Relaxed point defects in Ag2HgSiSe3S (Cm)

Each is one defect in a periodic cell, named by the atoms that it adds and removes. Nearby atoms may have rearranged, and its site needn't be the most stable one. Unless it was free, the lattice is the bulk crystal's, which may come from another functional.

As in place of one Se atom (Ag12AsHg6S6Se17Si6, charge -1), relaxed in r2SCAN+rVV10:
48
Lattice="-8.1724 4.0459 5.7908 -4.1772 8.0918 -5.8388 -4.1772 -8.0918 -5.8388" pbc="T T T"
S -8.436 0.034 -9.996
Si -10.223 -0.01 -8.83
Se -6.304 2.292 -7.484
Se -6.47 -2.253 -7.426
As -10.619 1.712 -7.358
Ag -4.452 -1.621 -5.955
Ag -8.59 2.345 -6.016
Ag -8.649 5.746 -6.007
Ag -4.321 1.78 -5.879
Ag -12.734 1.876 -5.893
Ag -4.437 -6.167 -5.754
Ag -4.453 6.292 -5.771
Ag -8.576 -2.143 -5.654
Se -3.571 -3.884 -4.616
Se -7.818 0.141 -4.56
Se -7.754 7.935 -4.597
Se -3.751 4.031 -4.509
Se -11.979 4.109 -4.55
S -12.562 0.08 -4.163
S -8.401 4.055 -4.196
S -8.465 -4.053 -4.115
S -4.28 0.027 -4.141
Si -14.348 0.012 -3.054
Si -10.188 4.066 -3.081
Hg -5.499 -4.622 -3.028
Si -6.083 -0.055 -3.032
Hg -9.927 -0.041 -2.994
Hg -14.086 4.016 -2.984
Hg -9.839 8.163 -3.039
Hg -5.878 3.954 -2.932
Se -6.341 -1.962 -1.881
Se -10.427 2.263 -1.68
Se -10.356 5.872 -1.677
Se -10.548 10.339 -1.689
Se -10.475 -2.256 -1.633
Se -2.173 -2.275 -1.627
Se -6.264 1.722 -1.579
Se -2.237 2.286 -1.565
Se -6.24 6.23 -1.632
Ag -8.344 -1.737 -0.184
Ag -8.453 1.839 -0.043
Ag -8.375 6.396 -0.049
Ag -4.369 2.142 0.165
Se -7.873 4.101 1.279
S -8.234 -0.003 1.607
Si -10.024 0.018 2.71
Si -6.093 4.054 2.759
Hg -9.945 4.076 2.894

As in place of one Se atom (Ag12AsHg6S6Se17Si6, charge +1), loosely relaxed in r2SCAN+rVV10:
48
Lattice="-8.1724 4.0459 5.7908 -4.1772 8.0918 -5.8388 -4.1772 -8.0918 -5.8388" pbc="T T T"
S -8.438 -0.014 -9.92
Si -10.261 -0.021 -8.887
Se -6.403 -2.221 -7.454
Se -10.541 1.785 -7.488
Se -6.387 2.199 -7.471
Ag -8.544 -2.221 -5.874
Ag -4.412 -1.802 -5.86
Ag -4.402 1.817 -5.861
Ag -8.536 2.261 -5.903
Ag -8.515 5.844 -5.892
Ag -4.447 -6.343 -5.775
Ag -12.675 1.807 -5.847
Ag -4.424 6.335 -5.797
As -11.939 4.041 -4.727
Se -3.737 -4.054 -4.562
Se -7.832 0.016 -4.568
Se -7.819 8.09 -4.582
Se -3.743 4.055 -4.549
S -8.422 -4.039 -4.199
S -4.264 0.007 -4.178
S -8.345 4.043 -4.214
S -12.522 0.078 -4.141
Si -14.352 0.043 -3.068
Si -6.06 0.015 -3.08
Hg -13.871 4.023 -3.091
Si -10.156 4.032 -3.127
Hg -5.839 -4.05 -2.955
Hg -5.869 4.057 -2.976
Hg -9.834 0.001 -2.9
Hg -9.85 8.074 -2.943
Se -10.468 -2.274 -1.671
Se -6.323 -1.78 -1.66
Se -10.391 2.265 -1.656
Se -10.407 5.818 -1.679
Se -10.458 10.344 -1.684
Se -2.167 -2.291 -1.629
Se -6.314 1.783 -1.642
Se -2.172 2.265 -1.627
Se -6.368 6.299 -1.623
Ag -8.481 -1.831 -0.027
Ag -8.438 1.724 0.028
Ag -4.328 2.246 -0.041
Ag -8.493 6.378 0.046
Se -7.83 4.051 1.22
S -8.341 -0.087 1.668
Si -6.035 4.043 2.727
Si -10.168 -0.06 2.752
Hg -9.901 4.035 2.858

As in place of one Se atom (Ag12AsHg6S6Se17Si6, atomic moments summing to 0.7 μB), relaxed in r2SCAN+rVV10:
48
Lattice="-8.1724 4.0459 5.7908 -4.1772 8.0918 -5.8388 -4.1772 -8.0918 -5.8388" pbc="T T T"
S -8.458 -0.011 -9.95
Si -10.266 -0.029 -8.895
Se -6.42 -2.228 -7.478
Se -10.55 1.768 -7.49
Se -6.412 2.187 -7.501
Ag -4.434 -1.784 -5.883
Ag -4.441 1.8 -5.877
Ag -8.555 2.303 -5.918
Ag -8.572 5.814 -5.887
Ag -4.429 -6.294 -5.776
Ag -8.53 -2.22 -5.835
Ag -12.679 1.792 -5.812
Ag -4.42 6.306 -5.812
As -11.893 4.038 -4.743
Se -7.837 0.039 -4.572
Se -7.838 8.064 -4.574
Se -3.735 -4.021 -4.533
Se -3.714 4.028 -4.549
S -8.421 -4.04 -4.166
S -4.279 0.003 -4.173
S -8.343 4.042 -4.182
S -12.518 0.015 -4.14
Hg -13.876 4 -3.152
Si -10.212 -4.051 -3.074
Si -14.335 0.014 -3.054
Si -6.073 0.014 -3.074
Si -10.172 4.028 -3.116
Hg -5.839 4.048 -2.994
Hg -5.819 -4.06 -2.924
Hg -9.874 -0.003 -2.93
Hg -9.894 8.062 -2.95
Se -6.356 -1.779 -1.665
Se -10.411 2.255 -1.653
Se -10.427 5.81 -1.666
Se -10.45 10.335 -1.66
Se -10.459 -2.265 -1.649
Se -2.201 -2.286 -1.605
Se -6.307 1.788 -1.64
Se -2.195 2.251 -1.605
Se -6.333 6.285 -1.628
Ag -8.495 -1.818 0.021
Ag -8.443 1.771 0.001
Ag -4.347 2.241 0.002
Ag -8.477 6.339 -0.009
Se -7.812 4.053 1.265
S -8.346 -0.029 1.682
Si -10.161 -0.044 2.776
Hg -9.903 4.029 2.877

As in place of one Ag atom (Ag11AsHg6S6Se18Si6, charge +2), loosely relaxed in r2SCAN+rVV10:
48
Lattice="-8.1724 4.0459 5.7908 -4.1772 8.0918 -5.8388 -4.1772 -8.0918 -5.8388" pbc="T T T"
S -8.455 -0.26 -9.944
Se -6.43 2.09 -7.603
Se -6.462 -2.289 -7.426
Se -10.427 1.664 -7.403
Ag -12.743 1.607 -6.052
Ag -4.468 1.754 -5.951
Ag -8.7 -2.39 -5.901
Ag -4.478 -1.716 -5.9
Ag -4.697 6.111 -5.862
Ag -8.431 2.211 -5.803
Ag -8.592 5.997 -5.594
Se -3.849 -4.133 -4.667
Se -7.703 -0.141 -4.614
Se -11.875 3.889 -4.614
Se -3.632 3.931 -4.553
Se -7.79 8.243 -4.573
S -4.236 0.016 -4.172
S -12.395 0.105 -4.088
S -8.369 4.023 -4.139
S -8.522 -3.984 -4.033
Hg -9.633 0.656 -3.184
Si -14.24 0.057 -3.098
Hg -14.004 3.864 -3.124
Si -10.174 4.145 -3.054
Si -6.011 -0.037 -3.012
Hg -5.734 3.998 -2.999
Si -6.064 7.988 -3.033
Hg -9.896 8.222 -3.022
Hg -5.97 -4.164 -2.82
Se -2.436 -2.475 -1.71
Se -10.318 -2.003 -1.734
Se -10.468 5.969 -1.715
Se -6.461 6.191 -1.673
Se -6.238 -1.851 -1.618
Se -6.246 1.756 -1.603
Se -2.03 2.26 -1.611
Se -10.629 10.39 -1.6
Se -10.392 2.413 -1.525
As -12.287 -2.194 -0.238
Ag -4.221 2.486 -0.087
Ag -8.55 6.58 -0.061
Ag -8.365 -1.983 0.032
Ag -8.339 1.985 0.084
Se -7.904 4.254 1.34
S -8.354 -0.015 1.546
Si -10.099 -0.166 2.669
Hg -10 3.772 2.811
Si -6.174 4.075 2.835

As in place of one Hg atom (Ag12AsHg5S6Se18Si6, charge +1), relaxed in r2SCAN+rVV10:
48
Lattice="-8.1724 4.0459 5.7908 -4.1772 8.0918 -5.8388 -4.1772 -8.0918 -5.8388" pbc="T T T"
S -8.679 0.006 -10.037
Se -6.29 -1.944 -7.712
Se -6.323 1.912 -7.697
Se -10.498 1.818 -7.463
Ag -8.419 -2.169 -5.972
Ag -4.434 -6.288 -5.869
Ag -4.429 -1.7 -5.871
Ag -4.411 1.698 -5.902
Ag -8.462 2.149 -5.887
Ag -4.417 6.319 -5.889
Ag -12.616 1.936 -5.849
Ag -8.537 5.841 -5.793
Se -3.779 -4.039 -4.575
Se -3.709 4.049 -4.622
Se -7.787 -0.024 -4.516
Se -7.987 8.111 -4.524
Se -11.858 4.037 -4.371
S -8.439 -3.958 -4.213
S -12.454 0.084 -4.207
S -8.342 3.975 -4.175
S -4.268 0.004 -4.08
As -14.238 4.045 -3.564
Si -14.284 0.087 -3.195
Si -10.203 -4.019 -3.055
Hg -5.905 -4.024 -3.003
Si -6.069 0 -2.969
Hg -5.806 4.031 -3.039
Si -6.246 8.091 -3.025
Hg -9.879 0.006 -2.928
Si -10.037 4.02 -2.924
Hg -10.086 8.092 -2.948
Se -2.224 -2.469 -1.584
Se -10.449 -2.239 -1.636
Se -6.318 -1.809 -1.586
Se -6.3 1.817 -1.615
Se -10.355 2.223 -1.559
Se -2.207 2.453 -1.621
Se -10.329 5.824 -1.563
Se -6.321 6.266 -1.649
Se -10.414 10.384 -1.628
Ag -8.48 -1.987 -0.004
Ag -4.331 2.28 0.002
Ag -8.376 1.807 0.06
Ag -8.36 6.288 0.064
Se -7.864 4.044 1.383
S -8.359 -0.099 1.613
Si -10.169 -0.102 2.676
Hg -9.988 4.028 2.961

As in place of one Si atom (Ag12AsHg6S6Se18Si5, charge +1), relaxed in r2SCAN+rVV10:
48
Lattice="-8.1724 4.0459 5.7908 -4.1772 8.0918 -5.8388 -4.1772 -8.0918 -5.8388" pbc="T T T"
S -8.458 0.001 -10
Si -10.249 -0.015 -8.894
Se -6.379 -2.271 -7.471
Se -10.497 1.783 -7.49
Se -6.359 2.245 -7.472
Ag -8.545 -2.24 -5.855
Ag -12.652 1.79 -5.882
Ag -8.523 2.289 -5.893
Ag -8.525 5.837 -5.894
Ag -4.436 6.329 -5.861
Ag -4.47 -6.289 -5.828
Ag -4.469 -1.807 -5.796
Ag -4.448 1.832 -5.774
Se -3.684 -4.054 -4.569
Se -7.823 0.024 -4.578
Se -12.005 4.068 -4.644
Se -3.65 4.076 -4.583
Se -7.817 8.083 -4.581
S -8.386 -4.038 -4.168
S -12.459 0.013 -4.175
S -8.353 4.063 -4.195
S -4.274 0.003 -4.139
Si -10.184 -4.052 -3.079
Si -14.265 -0.012 -3.094
Si -6.075 0.002 -3.054
As -10.207 4.033 -3.057
Hg -5.795 -4.058 -2.987
Hg -9.879 -0.08 -2.984
Hg -14.105 4.022 -3.002
Hg -9.889 8.145 -3.004
Hg -5.659 4.026 -2.91
Se -6.329 -1.801 -1.657
Se -6.339 1.802 -1.653
Se -6.328 6.269 -1.663
Se -10.439 10.348 -1.652
Se -10.479 -2.279 -1.648
Se -2.202 -2.263 -1.644
Se -10.469 2.172 -1.59
Se -2.222 2.25 -1.645
Se -10.464 5.891 -1.598
Ag -8.505 -1.749 -0.087
Ag -8.466 1.781 0
Ag -4.375 2.264 -0.019
Ag -8.461 6.326 -0.025
Se -7.76 4.048 1.245
S -8.303 -0.024 1.664
Si -10.112 -0.009 2.745
Hg -9.841 4.05 2.84
